Relaxed surfaces of Zr6WRe2 (Cmcm)

Miller indices refer to the conventional cell with roughly a = 10.0 Å, b = 14.6 Å, c = 4.8 Å. A slab's termination, or an adsorbate's site, needn't be the most stable one. Unless it was free, the lattice is the bulk crystal's, which may come from another functional.

A (001) slab (12 Re, 6 W and 36 Zr atoms), relaxed in r2SCAN:
54
Lattice="8.8613 0 0 -3.0283 8.3278 0 0 0 27.1835" pbc="T T F"
Zr 5.225 0.413 7.2
Zr 7.231 3.276 7.2
Zr 0.295 6 7.424
Zr 3.638 3.658 7.633
Zr 1.836 0.926 7.685
Zr 5.59 6.286 7.685
Re 0.917 3.475 7.837
Re 2.88 6.278 7.837
W 7.776 0.76 7.953
Zr 5.718 2.202 9.756
Zr -1.28 4.995 9.824
W -2.108 7.683 9.814
Zr 0.702 7.824 9.824
Re 2.91 2.125 9.911
Re 4.83 4.867 9.911
Zr 0.044 2.099 10.085
Zr 1.955 4.838 10.072
Zr 3.875 7.569 10.085
Zr 3.825 3.527 12.349
Zr 5.138 0.489 12.367
Zr 1.926 0.791 12.354
Zr 7.13 3.333 12.367
Re 0.994 3.466 12.447
Zr 0.153 6.1 12.418
Re 2.916 6.21 12.447
Zr 5.748 6.248 12.354
W 7.916 0.662 12.547
W -2.083 7.665 14.637
Re 2.917 2.118 14.737
Re 4.839 4.862 14.737
Zr 0.085 2.08 14.83
Zr 5.68 2.228 14.765
Zr 2.008 4.801 14.834
Zr -1.297 4.995 14.817
Zr 3.907 7.537 14.83
Zr 0.695 7.839 14.817
Zr 1.958 0.759 17.098
Zr 3.878 3.49 17.111
Zr 5.789 6.229 17.098
Re 1.003 3.461 17.272
Re 2.923 6.203 17.272
Zr 5.131 0.504 17.36
W 7.941 0.645 17.369
Zr 7.113 3.333 17.36
Zr 0.115 6.126 17.428
W -1.943 7.567 19.23
Re 2.953 2.05 19.346
Re 4.916 4.852 19.346
Zr 0.243 2.042 19.498
Zr 3.997 7.402 19.498
Zr 2.195 4.669 19.55
Zr 5.538 2.328 19.76
Zr -1.398 5.052 19.983
Zr 0.608 7.915 19.983

A (021) slab (12 Re, 6 W and 36 Zr atoms), relaxed in r2SCAN:
54
Lattice="10.113 0 0 -5.002 8.7894 0 0 0 26.3501" pbc="T T F"
Zr 6.069 2.352 7.783
Zr -2.394 5.237 7.767
Zr -0.624 8.28 7.767
Zr 1.593 1.077 8.194
Zr 3.299 3.962 8.202
Zr 4.963 6.873 8.194
Re 6.582 0.113 9.056
Re 8.269 3.013 9.056
W -0.148 5.967 9.107
Re 3.852 1.696 9.493
Re 5.543 4.603 9.493
W -2.842 7.534 9.453
Zr 0.702 3.468 9.832
Zr 2.445 6.464 9.832
Zr 9.134 0.57 9.902
Zr 6.284 2.226 10.944
Zr -2.158 5.128 10.931
Zr -0.413 8.128 10.931
Zr 1.842 0.948 11.511
Zr 3.533 3.826 11.535
Zr 5.199 6.719 11.511
Zr 0.733 5.454 12.197
Zr -0.922 2.539 12.272
Zr 2.448 8.335 12.272
Re 4.295 1.448 12.899
Re 5.977 4.34 12.899
W -2.475 7.32 12.927
W 9.934 0.104 13.423
Re 1.483 3.084 13.451
Re 3.164 5.976 13.451
Zr -1.731 4.885 14.079
Zr 0.009 7.878 14.079
Zr 6.726 1.969 14.153
Zr 2.261 0.704 14.839
Zr 3.926 3.598 14.815
Zr 5.617 6.476 14.839
Zr -0.496 2.295 15.419
Zr 1.175 5.197 15.406
Zr 2.871 8.085 15.419
Zr -1.674 6.854 16.449
Zr 5.015 0.96 16.518
Zr 6.757 3.956 16.518
Re 1.917 2.821 16.857
Re 3.607 5.728 16.857
W -4.813 8.68 16.897
W 7.607 1.457 17.243
Re -0.809 4.411 17.294
Re 0.877 7.311 17.294
Zr 4.16 3.461 18.149
Zr 2.496 0.551 18.156
Zr 5.867 6.347 18.156
Zr -0.259 2.187 18.583
Zr 1.39 5.072 18.567
Zr 3.082 7.933 18.583

A (010) slab (8 Re, 4 W and 24 Zr atoms), relaxed in r2SCAN:
36
Lattice="4.8734 0 0 0 10.1674 0 0 0 28.8916" pbc="T T F"
Zr 3.655 0 7.723
Zr 3.655 3.368 7.702
Zr 3.655 6.8 7.702
Zr 1.218 3.329 9.632
Zr 1.218 6.838 9.632
Zr 1.218 0 9.717
Re 3.655 1.67 9.693
W 3.655 5.084 9.703
Re 3.655 8.497 9.693
W 1.218 5.084 11.794
Re 1.218 1.684 11.91
Re 1.218 8.483 11.91
Zr 3.655 0 11.984
Zr 3.655 3.346 11.959
Zr 3.655 6.821 11.959
Zr 1.218 0 14.127
Zr 1.218 3.377 14.088
Zr 1.218 6.791 14.088
Zr 3.655 1.707 14.803
Zr 3.655 5.084 14.765
Zr 3.655 8.46 14.803
Zr 1.218 1.737 16.933
Zr 1.218 5.084 16.907
Zr 1.218 8.43 16.933
Re 3.655 3.4 16.982
Re 3.655 6.768 16.982
W 3.655 0 17.098
W 1.218 0 19.189
Re 1.218 3.413 19.199
Zr 3.655 5.084 19.174
Re 1.218 6.754 19.199
Zr 3.655 1.754 19.26
Zr 3.655 8.413 19.26
Zr 1.218 1.716 21.19
Zr 1.218 5.084 21.169
Zr 1.218 8.452 21.19

A (131) slab (16 Re, 8 W and 48 Zr atoms), relaxed in r2SCAN:
72
Lattice="10.113 0 0 -2.7626 10.9314 0 0 0 29.0066" pbc="T T F"
Zr 0.677 5.045 7.88
Zr 3.365 6.945 7.896
Zr 5.098 3.822 8.692
Zr 2.401 2.044 8.851
Re 1.149 7.497 8.867
Re 8.532 6.043 9.056
Zr 5.99 6.582 9.449
Zr -1.196 8.671 9.648
W 2.859 4.908 9.699
Zr 6.864 1.118 9.762
W 0.168 3.276 9.832
Zr 1.518 10.237 9.797
Zr 7.638 3.981 10.401
Re 4.578 2.157 10.698
Re 1.889 0.382 10.785
Zr 5.821 9.398 10.758
Zr 0.421 5.923 10.893
Zr 3.202 7.679 10.866
Zr 9.447 1.279 11.445
Re 0.705 8.649 11.842
Re 3.558 10.452 11.817
Zr 2.171 3.102 11.855
Zr 4.933 4.857 11.854
Zr 7.714 6.692 11.938
Zr -1.775 9.6 12.663
W 5.302 7.715 12.849
Zr 3.864 0.408 12.873
Zr 6.592 2.193 12.929
W 2.478 5.899 12.948
Zr -0.745 3.958 13.039
Zr 0.017 6.878 13.817
Re 6.958 4.934 13.947
Re 4.145 3.137 13.959
Zr 2.793 8.651 13.961
Zr 5.485 10.461 13.994
Zr 0.9 1.293 14.124
Zr 1.754 4.106 14.882
Re 8.622 2.262 15.047
Zr 4.519 5.87 15.013
Zr 7.211 7.679 15.045
Re 5.808 0.465 15.06
Zr -0.126 9.453 15.189
Zr 3.399 1.441 15.968
Zr 6.175 3.206 16.078
Zr -1.211 4.992 16.134
W -2.587 10.432 16.059
W 4.702 8.616 16.158
Zr 1.666 6.73 16.344
Zr 2.29 9.638 17.069
Zr 7.833 0.542 17.153
Zr 0.483 2.297 17.151
Re 6.446 5.878 17.19
Re -0.814 7.682 17.164
Zr 3.319 4.12 17.561
Zr 6.802 8.651 18.14
Zr -0.53 10.408 18.114
Re 0.765 5.017 18.222
Zr 4.183 6.932 18.249
Re 8.189 3.242 18.308
Zr 5.128 1.418 18.606
W 2.485 2.123 19.175
Zr 5.903 4.282 19.244
Zr 8.486 6.094 19.21
W 9.907 0.491 19.308
Zr 1.087 7.66 19.358
Zr 4.014 9.749 19.557
Re 1.472 10.287 19.951
Re -1.258 8.833 20.14
Zr 0.252 3.355 20.156
Zr 7.669 1.577 20.315
Zr 1.977 0.354 21.127
Zr 6.639 9.385 21.11
